Relaxed structures: Pmmn Cu3Sn(001) on Fm-3m TaN(100)

3 cells of Cu3Sn(001) on 7 of TaN(100), with [1-10] along [01-3]; the film is strained by +0.9% and −4.7% in the plane and +2.5% along its normal. The learned potential PET-MAD placed the film on the substrate, for up to three pairs of terminations. DFT then relaxed up to 6 Å on each side of the interface, with the rest of the substrate held and the rest of the film rigid, and the same atoms of each slab alone.

The interface (54 Cu, 42 N, 18 Sn and 42 Ta atoms), relaxed in r2SCAN+rVV10:
156
Lattice="3.1032 6.2063 0 -9.3095 3.1032 0 0 0 40.32" pbc="T T F"
N -6.484 3.003 6.75
N -3.381 3.003 6.75
N -0.277 3.003 6.75
N -6.484 6.106 6.75
N -3.381 6.106 6.75
N -0.277 6.106 6.75
N 2.826 6.106 6.75
Ta -1.831 1.448 7.111
Ta -8.037 4.551 7.111
Ta -4.934 4.551 7.111
Ta -1.831 4.551 7.111
Ta 1.272 4.551 7.111
Ta -4.934 7.654 7.111
Ta -1.831 7.654 7.111
Ta -6.444 3.025 9.036
Ta -3.341 3.025 9.036
Ta -0.238 3.025 9.036
Ta -6.444 6.128 9.036
Ta -3.341 6.128 9.036
Ta -0.238 6.128 9.036
Ta 2.865 6.128 9.036
N -1.789 1.476 9.288
N -7.995 4.58 9.288
N -4.892 4.58 9.288
N -1.789 4.58 9.288
N 1.314 4.58 9.288
N -4.892 7.683 9.288
N -1.789 7.683 9.288
N -6.507 3.011 11.291
N -3.404 3.011 11.291
N -0.301 3.011 11.291
N -6.507 6.114 11.291
N -3.404 6.114 11.291
N -0.301 6.114 11.291
N 2.802 6.114 11.291
Ta -1.844 1.462 11.502
Ta -8.05 4.565 11.502
Ta -4.947 4.565 11.502
Ta -1.844 4.565 11.502
Ta 1.259 4.565 11.502
Ta -4.947 7.668 11.502
Ta -1.844 7.668 11.502
Ta 0.013 0.034 13.487
Ta -6.199 3.13 13.493
Ta -3.05 3.195 13.463
Ta 0.01 3.158 13.488
Ta -3.081 6.247 13.509
Ta 0.044 6.201 13.486
Ta -6.172 6.255 13.486
N -4.593 1.589 13.698
N -1.55 1.591 13.723
N -4.646 4.684 13.745
N -4.635 7.793 13.739
N -7.754 4.696 13.751
N -1.524 4.707 13.837
N 1.568 4.667 13.831
N -6.322 3.014 15.725
N -3.058 3.129 15.726
N -6.18 6.12 15.7
N -0.116 0.085 15.793
N -0.07 3.055 15.824
N -3.19 6.234 15.754
N -0.035 6.194 15.817
Ta -1.707 1.542 15.925
Ta -4.698 1.633 15.862
Ta -4.686 4.492 15.943
Ta -4.889 7.772 15.913
Ta 1.529 4.571 16.034
Ta -7.746 4.669 15.978
Ta -1.58 4.704 16.067
N -4.687 1.579 18.002
N -1.653 1.551 17.988
Ta -9.212 3.082 18.031
Ta -6.34 3.237 17.994
Ta -3.294 3.152 17.976
Ta -6.374 6.186 18.007
Ta -3.065 6.189 17.957
N -4.654 7.694 18.037
Ta -0.096 3.284 18.096
N -4.737 4.772 18.106
Ta -0.15 6.05 18.097
N -7.968 4.748 18.151
N 1.556 4.754 18.3
N -1.734 4.578 18.368
Sn -1.444 1.447 20.504
Cu 2.143 5.018 20.527
Cu -1.98 4.045 20.561
Sn -6.59 5.503 20.725
Sn -2.559 6.685 20.697
Cu -6.111 3.001 20.842
Cu 0.303 3.327 21.249
Cu -8.462 3.614 21.24
Cu -0.151 5.832 21.211
Cu -3.766 2.318 21.252
Cu -4.226 4.729 21.528
Cu -4.9 7.426 21.542
Cu 1.88 6.32 22.849
Cu -1.726 2.735 22.872
Cu -2.198 5.293 22.894
Cu -6.933 6.893 22.918
Cu -6.369 4.274 23.029
Cu -2.745 7.916 23.008
Cu 0.588 1.947 23.365
Cu -0.413 7.115 23.436
Cu -4.562 6.092 23.652
Sn -4.018 3.472 23.929
Sn 0.081 4.53 23.882
Sn -5.116 8.713 23.919
Sn -1.462 1.43 25.304
Sn -6.67 5.566 25.342
Sn -2.475 6.603 25.341
Cu 2.136 5.051 25.645
Cu -6.123 2.98 25.654
Cu -1.972 4.015 25.654
Cu -3.806 2.216 26.331
Cu 0.332 3.251 26.331
Cu -8.441 3.746 26.331
Cu -4.304 4.781 26.331
Cu -0.166 5.815 26.331
Cu -4.84 7.388 26.331
Cu -1.718 2.712 27.819
Cu -6.391 4.285 27.818
Cu -2.253 5.319 27.818
Cu 1.884 6.354 27.818
Cu -6.889 6.85 27.819
Cu -2.752 7.884 27.819
Cu 0.599 1.947 28.53
Cu -4.573 6.084 28.53
Cu -0.435 7.119 28.53
Sn -4.054 3.499 28.773
Sn 0.083 4.534 28.773
Sn -5.089 8.671 28.773
Sn -1.467 1.431 30.223
Sn -6.639 5.568 30.223
Sn -2.502 6.603 30.223
Cu -6.124 2.983 30.524
Cu -1.987 4.017 30.524
Cu 2.151 5.052 30.524
Cu -3.812 2.237 31.176
Cu 0.325 3.271 31.176
Cu -8.435 3.727 31.177
Cu -4.298 4.761 31.177
Cu -0.16 5.795 31.177
Cu -4.846 7.409 31.176
Cu -1.724 2.696 32.671
Cu -6.382 4.299 32.673
Cu -2.244 5.333 32.673
Cu 1.893 6.367 32.673
Cu -6.896 6.833 32.671
Cu -2.759 7.867 32.671
Cu 0.601 1.945 33.275
Cu -4.571 6.082 33.275
Cu -0.434 7.117 33.275
Sn -4.054 3.499 33.676
Sn 0.084 4.533 33.676
Sn -5.088 8.671 33.676

The slab of Fm-3m TaN(100) alone (42 N and 42 Ta atoms), relaxed in r2SCAN+rVV10:
84
Lattice="3.1032 6.2063 0 -9.3095 3.1032 0 0 0 25.6" pbc="T T F"
N -6.484 3.003 7.027
N -3.381 3.003 7.027
N -0.277 3.003 7.027
N -6.484 6.106 7.027
N -3.381 6.106 7.027
N -0.277 6.106 7.027
N 2.826 6.106 7.027
Ta -1.831 1.448 7.388
Ta -8.037 4.551 7.388
Ta -4.934 4.551 7.388
Ta -1.831 4.551 7.388
Ta 1.272 4.551 7.388
Ta -4.934 7.654 7.388
Ta -1.831 7.654 7.388
Ta -6.444 3.025 9.314
Ta -3.341 3.025 9.314
Ta -0.238 3.025 9.314
Ta -6.444 6.128 9.314
Ta -3.341 6.128 9.314
Ta -0.238 6.128 9.314
Ta 2.865 6.128 9.314
N -1.789 1.476 9.565
N -7.995 4.58 9.565
N -4.892 4.58 9.565
N -1.789 4.58 9.565
N 1.314 4.58 9.565
N -4.892 7.683 9.565
N -1.789 7.683 9.565
N -6.507 3.011 11.568
N -3.404 3.011 11.568
N -0.301 3.011 11.568
N -6.507 6.114 11.568
N -3.404 6.114 11.568
N -0.301 6.114 11.568
N 2.802 6.114 11.568
Ta -1.844 1.462 11.78
Ta -8.05 4.565 11.78
Ta -4.947 4.565 11.78
Ta -1.844 4.565 11.78
Ta 1.259 4.565 11.78
Ta -4.947 7.668 11.78
Ta -1.844 7.668 11.78
Ta -6.161 3.146 13.75
Ta 0.044 3.146 13.749
Ta -9.271 3.151 13.75
Ta -3.065 3.151 13.75
Ta -6.166 6.252 13.75
Ta -3.061 6.251 13.749
Ta 0.044 6.25 13.75
N -4.624 1.591 14.066
N -1.524 1.597 14.066
N -7.727 4.694 14.065
N -4.627 4.699 14.066
N -1.522 4.696 14.065
N 1.581 4.697 14.066
N -4.627 7.801 14.065
N -6.248 3.102 16.03
N -3.15 3.104 16.03
N -0.043 3.103 16.029
N -6.251 6.206 16.031
N -3.148 6.207 16.029
N -0.043 6.206 16.031
N 3.057 6.208 16.029
Ta -1.603 1.554 16.275
Ta -7.809 4.652 16.275
Ta -4.706 4.655 16.276
Ta -1.603 4.653 16.275
Ta 1.501 4.654 16.276
Ta -4.706 7.759 16.275
Ta -1.601 7.756 16.276
Ta 0.003 0.017 18.194
Ta -6.203 3.121 18.194
Ta -3.1 3.122 18.194
Ta 0.003 3.121 18.194
Ta -6.202 6.226 18.195
Ta -3.1 6.224 18.194
Ta 0.003 6.224 18.195
N -4.659 1.57 18.599
N -1.556 1.569 18.6
N -7.762 4.673 18.599
N -4.659 4.673 18.6
N -1.556 4.673 18.601
N 1.547 4.673 18.601
N -4.659 7.776 18.601

The strained slab of Pmmn Cu3Sn(001) alone (54 Cu and 18 Sn atoms), relaxed in r2SCAN+rVV10:
72
Lattice="3.1032 6.2063 0 -9.3095 3.1032 0 0 0 26.88" pbc="T T F"
Sn -1.695 1.4 6.74
Sn -6.867 5.537 6.74
Sn -2.729 6.572 6.74
Cu -6.349 2.952 7.195
Cu -2.212 3.986 7.195
Cu 1.926 5.021 7.195
Cu -4.027 2.184 7.819
Cu 0.11 3.219 7.818
Cu -8.672 3.719 7.818
Cu -4.535 4.754 7.819
Cu -0.397 5.788 7.818
Cu -5.061 7.356 7.819
Cu -1.939 2.651 9.272
Cu -6.622 4.287 9.272
Cu -2.485 5.322 9.272
Cu 1.653 6.356 9.272
Cu -7.111 6.788 9.272
Cu -2.974 7.823 9.273
Cu 0.374 1.918 9.992
Cu -4.798 6.055 9.995
Cu -0.66 7.089 9.994
Sn -4.281 3.469 10.25
Sn -0.143 4.503 10.25
Sn -5.316 8.641 10.25
Sn -1.695 1.401 11.726
Sn -6.867 5.538 11.726
Sn -2.729 6.573 11.726
Cu -6.35 2.952 11.982
Cu -2.212 3.987 11.983
Cu 1.925 5.021 11.983
Cu -4.032 2.188 12.685
Cu 0.106 3.222 12.685
Cu -8.667 3.717 12.684
Cu -4.53 4.752 12.684
Cu -0.392 5.786 12.684
Cu -5.066 7.359 12.685
Cu -1.944 2.683 14.173
Cu -6.617 4.256 14.172
Cu -2.48 5.29 14.172
Cu 1.658 6.325 14.172
Cu -7.116 6.821 14.173
Cu -2.978 7.855 14.173
Cu 0.373 1.918 14.884
Cu -4.799 6.056 14.884
Cu -0.661 7.09 14.884
Sn -4.281 3.47 15.127
Sn -0.143 4.505 15.127
Sn -5.315 8.642 15.127
Sn -1.694 1.402 16.577
Sn -6.865 5.539 16.577
Sn -2.728 6.574 16.577
Cu -6.351 2.954 16.878
Cu -2.213 3.988 16.878
Cu 1.925 5.023 16.878
Cu -4.038 2.208 17.53
Cu 0.099 3.243 17.53
Cu -8.661 3.698 17.531
Cu -4.524 4.732 17.531
Cu -0.386 5.767 17.531
Cu -5.073 7.38 17.53
Cu -1.95 2.667 19.025
Cu -6.608 4.27 19.027
Cu -2.471 5.304 19.027
Cu 1.667 6.339 19.027
Cu -7.122 6.804 19.025
Cu -2.985 7.839 19.025
Cu 0.374 1.916 19.629
Cu -4.798 6.054 19.629
Cu -0.66 7.088 19.629
Sn -4.28 3.47 20.03
Sn -0.143 4.504 20.03
Sn -5.314 8.642 20.03
